Relaxed surfaces of Sc4MgAg3 (Pmmm)

Miller indices refer to the conventional cell with roughly a = 3.5 Å, b = 4.9 Å, c = 9.8 Å. A slab's termination, or an adsorbate's site, needn't be the most stable one. Unless it was free, the lattice is the bulk crystal's, which may come from another functional.

A (001) slab (6 Ag, 2 Mg and 8 Sc atoms), relaxed in r2SCAN with the first 8 atoms held:
16
Lattice="3.4534 0 0 0 4.8852 0 0 0 32.0698" pbc="T T F"
Sc 0 0 12.328
Mg 1.727 2.443 12.328
Ag 1.727 0 14.679
Sc 0 2.443 14.863
Sc 0 0 17.206
Ag 1.727 2.443 17.206
Sc 0 2.443 19.55
Ag 1.727 0 19.734
Sc 0 0 7.508
Ag 1.727 2.443 7.567
Sc 0 2.443 9.783
Ag 1.727 0 9.943
Sc 0 0 22.07
Mg 1.727 2.443 22.126
Ag 1.727 0 24.282
Sc 0 2.443 24.62

A (001) slab (6 Ag, 2 Mg and 8 Sc atoms), relaxed in r2SCAN with the first 8 atoms held:
16
Lattice="3.4534 0 0 0 4.8852 0 0 0 32.062" pbc="T T F"
Sc 0 2.443 12.32
Ag 1.727 0 12.505
Sc 0 0 14.856
Mg 1.727 2.443 14.856
Ag 1.727 0 17.206
Sc 0 2.443 17.391
Sc 0 0 19.734
Ag 1.727 2.443 19.734
Sc 0 2.443 7.581
Ag 1.727 0 7.754
Ag 1.727 2.443 9.881
Sc 0 0 10.002
Ag 1.727 0 22.076
Sc 0 2.443 22.19
Sc 0 0 24.321
Mg 1.727 2.443 25.081

A (010) slab (9 Ag, 3 Mg and 12 Sc atoms), relaxed in r2SCAN with the first 8 atoms held:
24
Lattice="3.4534 0 0 0 9.7565 0 0 0 27.1131" pbc="T T F"
Sc 0 0 12.335
Ag 1.727 2.351 12.335
Sc 0 4.878 12.335
Ag 1.727 7.406 12.335
Mg 1.727 0 14.778
Sc 0 2.535 14.778
Ag 1.727 4.878 14.778
Sc 0 7.221 14.778
Sc 0 0 7.332
Sc 0 4.878 7.468
Ag 1.727 2.403 7.691
Ag 1.727 7.353 7.691
Mg 1.727 0 9.792
Ag 1.727 4.878 9.83
Sc 0 2.522 9.923
Sc 0 7.235 9.923
Sc 0 4.878 17.129
Ag 1.727 2.353 17.192
Ag 1.727 7.403 17.192
Sc 0 0 17.392
Ag 1.727 4.878 19.346
Sc 0 2.612 19.55
Sc 0 7.145 19.55
Mg 1.727 0 20.091

A (112) slab (15 Ag, 5 Mg and 20 Sc atoms), relaxed in r2SCAN:
40
Lattice="5.9826 0 0 -1.9957 11.2693 0 0 0 24.7616" pbc="T T F"
Mg 2.971 8.467 7.206
Sc 1.928 5.508 7.484
Sc -0.01 8.506 7.507
Sc 0.157 0.052 7.558
Sc 4.012 2.799 7.584
Ag 1.051 2.771 7.714
Ag 4.943 5.691 7.737
Ag 1.153 11.229 7.727
Ag 5.061 1.34 9.892
Sc -0.025 4.138 9.911
Ag 2.964 4.351 9.946
Mg 0.954 7.027 9.929
Sc 3.944 7.106 9.887
Ag -0.909 9.81 9.911
Sc 2.051 1.398 9.984
Sc 2.073 9.88 9.985
Sc 4.006 2.725 12.321
Ag 2.993 8.351 12.335
Ag 0.999 2.898 12.426
Mg -0.996 5.624 12.381
Sc 1.996 5.624 12.381
Sc -0.014 8.523 12.441
Sc -1.993 11.259 12.381
Ag 0.998 11.259 12.381
Sc 1.918 1.368 14.777
Mg 3.037 4.221 14.833
Ag 1.028 6.897 14.816
Sc 1.94 9.851 14.777
Ag 4.9 1.439 14.85
Sc 0.047 4.142 14.874
Sc 4.016 7.111 14.851
Ag -1.07 9.909 14.869
Ag 2.838 0.019 17.035
Ag -0.951 5.557 17.024
Ag 2.94 8.478 17.048
Sc -0.02 8.449 17.178
Sc 3.835 11.196 17.203
Sc 4.002 2.742 17.255
Sc 2.063 5.74 17.277
Mg 1.02 2.782 17.556

A (100) slab (9 Ag, 3 Mg and 12 Sc atoms), relaxed in r2SCAN with the first 8 atoms held:
24
Lattice="4.8852 0 0 0 9.7565 0 0 0 23.5335" pbc="T T F"
Sc 0 0 10.903
Sc 2.443 2.535 10.903
Sc 0 4.878 10.903
Sc 2.443 7.221 10.903
Mg 2.443 0 12.63
Ag 0 2.351 12.63
Ag 2.443 4.878 12.63
Ag 0 7.406 12.63
Sc 0 0 7.404
Sc 2.443 2.52 7.558
Sc 2.443 7.236 7.558
Sc 0 4.878 7.698
Ag 0 2.266 9.064
Ag 2.443 4.878 9.137
Ag 0 7.49 9.064
Mg 2.443 0 9.173
Sc 0 4.878 14.316
Sc 0 0 14.43
Sc 2.443 2.501 14.368
Sc 2.443 7.256 14.368
Ag 0 2.385 15.964
Ag 2.443 4.878 15.967
Ag 0 7.371 15.964
Mg 2.443 0 16.397
